Relaxed structures from a DFT study of Co(CH2CHCH2)(CO) adsorbed on Si-terminated CoSi2(111)

They can include metastable forms and reference structures, such as a clean host or a free molecule. Learned potentials proposed many of the starting structures, and made any amorphous part.

A slab (C4Co37H5OSi72), relaxed in rev-vdW-DF2 with the first 54 atoms held:
119
Lattice="11.3475 0 0 -5.6737 9.8272 0 0 0 27.5" pbc="T T F"
Si 0 2.184 6
Si 3.783 2.184 6
Si 7.565 2.184 6
Si -1.891 5.46 6
Si 1.891 5.46 6
Si 5.674 5.46 6
Si -3.782 8.735 6
Si 0 8.735 6
Si 3.783 8.735 6
Co 1.891 1.092 6.772
Co 5.674 1.092 6.772
Co 9.456 1.092 6.772
Co 0 4.368 6.772
Co 3.783 4.368 6.772
Co 7.565 4.368 6.772
Co -1.891 7.643 6.772
Co 1.891 7.643 6.772
Co 5.674 7.643 6.772
Si 0 0 7.544
Si 3.783 0 7.544
Si 7.565 0 7.544
Si -1.891 3.276 7.544
Si 1.891 3.276 7.544
Si 5.674 3.276 7.544
Si -3.783 6.552 7.544
Si 0 6.552 7.544
Si 3.783 6.552 7.544
Si 1.891 1.092 9.088
Si 5.674 1.092 9.088
Si 9.456 1.092 9.088
Si 0 4.368 9.088
Si 3.783 4.368 9.088
Si 7.565 4.368 9.088
Si -1.891 7.643 9.088
Si 1.891 7.643 9.088
Si 5.674 7.643 9.088
Co 0 0 9.861
Co 3.783 0 9.861
Co 7.565 0 9.861
Co -1.891 3.276 9.861
Co 1.891 3.276 9.861
Co 5.674 3.276 9.861
Co -3.783 6.552 9.861
Co 0 6.552 9.861
Co 3.783 6.552 9.861
Si 0 2.184 10.633
Si 3.783 2.184 10.633
Si 7.565 2.184 10.633
Si -1.891 5.46 10.633
Si 1.891 5.46 10.633
Si 5.674 5.46 10.633
Si -3.782 8.735 10.633
Si 0 8.735 10.633
Si 3.783 8.735 10.633
Si -1.861 3.251 12.188
Si 1.919 3.264 12.181
Si 5.702 3.265 12.184
Si -3.757 6.534 12.198
Si 0.036 6.532 12.196
Si 3.81 6.532 12.193
Si -5.638 9.81 12.189
Si -1.862 9.825 12.177
Si 1.918 9.81 12.189
Co 0.03 2.166 12.931
Co 3.806 2.188 12.941
Co 7.588 2.168 12.931
Co -1.863 5.431 12.933
Co -3.75 8.727 12.949
Co 0.025 8.725 12.941
Co 3.809 8.721 12.928
Co 1.919 5.438 12.966
Co 5.696 5.444 12.962
Si 1.916 1.081 13.715
Si 5.692 1.078 13.714
Si 9.477 1.082 13.695
Si 0.021 4.344 13.721
Si 7.586 4.348 13.717
Si -1.869 7.625 13.679
Si 1.91 7.634 13.707
Si 5.699 7.636 13.708
Si 3.805 4.369 13.753
Si 0.029 2.148 15.228
Si 7.575 2.144 15.234
Si 3.811 2.232 15.197
Si -1.866 5.406 15.239
Si 3.807 8.743 15.229
Si 1.927 5.439 15.287
Si 5.679 5.443 15.282
Si -3.731 8.745 15.279
Si 0.005 8.735 15.268
Co 1.971 1.099 16.022
Co 5.638 1.076 16.023
Co 9.478 1.085 15.999
Co 0.025 4.34 16.042
Co 7.582 4.342 16.034
Co -1.865 7.582 15.957
Co 1.904 7.646 16.005
Co 5.71 7.649 16.006
Co 3.799 4.405 16.179
Si -3.763 6.531 16.65
Si 0.028 0.01 16.667
Si 7.574 0.008 16.673
Si -1.877 3.252 16.683
Si 0.02 6.533 16.656
Si 3.804 6.643 16.654
Si 1.767 3.209 16.797
Si 5.808 3.231 16.756
Si -1.889 9.727 16.891
Co 3.819 2.359 17.527
C 3.615 4.157 18.094
C -2.058 9.493 18.793
H -2.966 8.91 19.002
O 3.496 4.758 19.113
C 3.516 1.094 19.245
H -1.184 8.966 19.206
H 5.635 1.423 19.31
C 4.649 1.881 19.419
H 2.551 1.439 19.63
H 4.607 2.791 20.017

A slab (C4Co37H5OSi72), relaxed in rev-vdW-DF2 with the first 54 atoms held:
119
Lattice="11.3475 0 0 -5.6737 9.8272 0 0 0 27.5" pbc="T T F"
Si 0 2.184 6
Si 3.783 2.184 6
Si 7.565 2.184 6
Si -1.891 5.46 6
Si 1.891 5.46 6
Si 5.674 5.46 6
Si -3.782 8.735 6
Si 0 8.735 6
Si 3.783 8.735 6
Co 1.891 1.092 6.772
Co 5.674 1.092 6.772
Co 9.456 1.092 6.772
Co 0 4.368 6.772
Co 3.783 4.368 6.772
Co 7.565 4.368 6.772
Co -1.891 7.643 6.772
Co 1.891 7.643 6.772
Co 5.674 7.643 6.772
Si 0 0 7.544
Si 3.783 0 7.544
Si 7.565 0 7.544
Si -1.891 3.276 7.544
Si 1.891 3.276 7.544
Si 5.674 3.276 7.544
Si -3.783 6.552 7.544
Si 0 6.552 7.544
Si 3.783 6.552 7.544
Si 1.891 1.092 9.088
Si 5.674 1.092 9.088
Si 9.456 1.092 9.088
Si 0 4.368 9.088
Si 3.783 4.368 9.088
Si 7.565 4.368 9.088
Si -1.891 7.643 9.088
Si 1.891 7.643 9.088
Si 5.674 7.643 9.088
Co 0 0 9.861
Co 3.783 0 9.861
Co 7.565 0 9.861
Co -1.891 3.276 9.861
Co 1.891 3.276 9.861
Co 5.674 3.276 9.861
Co -3.783 6.552 9.861
Co 0 6.552 9.861
Co 3.783 6.552 9.861
Si 0 2.184 10.633
Si 3.783 2.184 10.633
Si 7.565 2.184 10.633
Si -1.891 5.46 10.633
Si 1.891 5.46 10.633
Si 5.674 5.46 10.633
Si -3.782 8.735 10.633
Si 0 8.735 10.633
Si 3.783 8.735 10.633
Si -1.861 3.259 12.192
Si 1.923 3.266 12.194
Si 5.701 3.267 12.193
Si -3.755 6.536 12.189
Si 0.034 6.537 12.191
Si 3.81 6.548 12.176
Si -5.641 9.815 12.186
Si -1.858 9.799 12.191
Si 1.917 9.816 12.186
Co 0.035 2.173 12.948
Co 3.809 2.157 12.929
Co 7.584 2.174 12.945
Co -1.865 5.446 12.937
Co -3.758 8.717 12.938
Co 0.034 8.716 12.944
Co 3.806 8.736 12.929
Co 1.921 5.456 12.953
Co 5.695 5.458 12.952
Si 1.913 1.072 13.719
Si 5.696 1.073 13.717
Si 9.478 1.097 13.71
Si 0.025 4.362 13.706
Si 3.805 4.352 13.677
Si 7.583 4.361 13.701
Si -1.866 7.633 13.703
Si 1.92 7.634 13.729
Si 5.689 7.637 13.72
Si 3.807 2.123 15.232
Si -3.761 8.704 15.243
Si 3.805 8.763 15.193
Si 0.022 2.172 15.266
Si 7.592 2.172 15.259
Si -1.864 5.458 15.251
Si 1.937 5.473 15.282
Si 5.671 5.474 15.28
Si 0.05 8.708 15.257
Co 3.8 4.295 15.945
Co 1.916 1.065 16.038
Co 5.694 1.067 16.036
Co 9.483 1.09 16.017
Co 0.036 4.371 16.006
Co 7.573 4.374 15.999
Co -1.863 7.637 16.005
Co 5.633 7.665 16.037
Co 1.994 7.654 16.051
Si -1.877 3.31 16.64
Si 5.694 3.253 16.644
Si 1.906 3.25 16.655
Si -3.776 6.564 16.677
Si 0.032 6.56 16.674
Si -5.585 9.81 16.712
Si -1.872 9.807 16.695
Si 7.519 0.018 16.754
Si 3.818 6.448 16.834
Co 3.75 8.981 17.692
C 9.887 0.543 18.634
C 3.944 6.136 18.726
H 4.882 5.597 18.923
H 3.096 5.532 19.085
H 1.816 7.775 19.168
C 3.95 7.529 19.279
O 10.123 1.345 19.445
C 2.765 8.251 19.423
H 4.856 7.864 19.792
H 2.696 9.08 20.128

A slab (C4Co37H5OSi72), relaxed in rev-vdW-DF2 with the first 54 atoms held:
119
Lattice="11.3475 0 0 -5.6737 9.8272 0 0 0 27.5" pbc="T T F"
Si 0 2.184 6
Si 3.783 2.184 6
Si 7.565 2.184 6
Si -1.891 5.46 6
Si 1.891 5.46 6
Si 5.674 5.46 6
Si -3.782 8.735 6
Si 0 8.735 6
Si 3.783 8.735 6
Co 1.891 1.092 6.772
Co 5.674 1.092 6.772
Co 9.456 1.092 6.772
Co 0 4.368 6.772
Co 3.783 4.368 6.772
Co 7.565 4.368 6.772
Co -1.891 7.643 6.772
Co 1.891 7.643 6.772
Co 5.674 7.643 6.772
Si 0 0 7.544
Si 3.783 0 7.544
Si 7.565 0 7.544
Si -1.891 3.276 7.544
Si 1.891 3.276 7.544
Si 5.674 3.276 7.544
Si -3.783 6.552 7.544
Si 0 6.552 7.544
Si 3.783 6.552 7.544
Si 1.891 1.092 9.088
Si 5.674 1.092 9.088
Si 9.456 1.092 9.088
Si 0 4.368 9.088
Si 3.783 4.368 9.088
Si 7.565 4.368 9.088
Si -1.891 7.643 9.088
Si 1.891 7.643 9.088
Si 5.674 7.643 9.088
Co 0 0 9.861
Co 3.783 0 9.861
Co 7.565 0 9.861
Co -1.891 3.276 9.861
Co 1.891 3.276 9.861
Co 5.674 3.276 9.861
Co -3.783 6.552 9.861
Co 0 6.552 9.861
Co 3.783 6.552 9.861
Si 0 2.184 10.633
Si 3.783 2.184 10.633
Si 7.565 2.184 10.633
Si -1.891 5.46 10.633
Si 1.891 5.46 10.633
Si 5.674 5.46 10.633
Si -3.782 8.735 10.633
Si 0 8.735 10.633
Si 3.783 8.735 10.633
Si 7.587 0.001 12.193
Si -1.87 3.264 12.189
Si 1.922 3.263 12.189
Si 5.702 3.27 12.18
Si -3.751 6.536 12.184
Si 0.02 6.52 12.195
Si 3.808 6.531 12.186
Si -5.649 9.809 12.19
Si -1.852 9.815 12.188
Co 0.024 2.172 12.925
Co 3.812 2.178 12.944
Co 1.919 5.44 12.939
Co 5.706 5.45 12.943
Co -3.743 8.727 12.933
Co 0.032 8.706 12.94
Co 3.793 8.722 12.931
Co 7.583 2.193 12.972
Co -1.882 5.441 12.96
Si 1.911 1.084 13.694
Si 5.691 1.075 13.675
Si 9.471 1.085 13.69
Si 0.017 4.357 13.708
Si 3.807 4.354 13.725
Si -1.87 7.629 13.72
Si 1.917 7.618 13.724
Si 5.694 7.646 13.68
Si 7.581 4.36 13.777
Si 0.042 2.157 15.226
Si 5.723 5.439 15.198
Si -3.767 8.728 15.238
Si 0.027 8.667 15.249
Si 3.793 8.736 15.243
Si 3.805 2.174 15.264
Si 7.545 2.209 15.302
Si -1.89 5.437 15.266
Si 1.921 5.418 15.253
Co 5.683 1.017 15.945
Co 1.918 1.08 16
Co 9.459 1.11 15.978
Co 0.004 4.338 16.007
Co 3.841 4.352 16.038
Co -1.87 7.605 16.044
Co 1.925 7.601 16.049
Co 5.674 7.649 15.959
Co 7.547 4.38 16.172
Si -0.004 0.009 16.642
Si 1.917 9.8 16.645
Si -1.891 3.274 16.656
Si 1.907 3.272 16.684
Si 0.023 6.514 16.696
Si 3.783 6.537 16.72
Si -1.887 9.796 16.651
Si -3.76 6.691 16.777
Si 5.59 3.137 16.869
Co 5.788 5.574 17.565
C 8.274 4.076 18.23
H -2.423 4.908 18.544
C 6.015 2.999 18.732
H 8.678 3.142 18.702
C 6.862 4.253 18.775
H 6.552 2.075 19.014
C 5.27 6.36 19.037
H 5.098 3.09 19.33
H 6.921 4.714 19.772
O 4.989 6.887 20.03
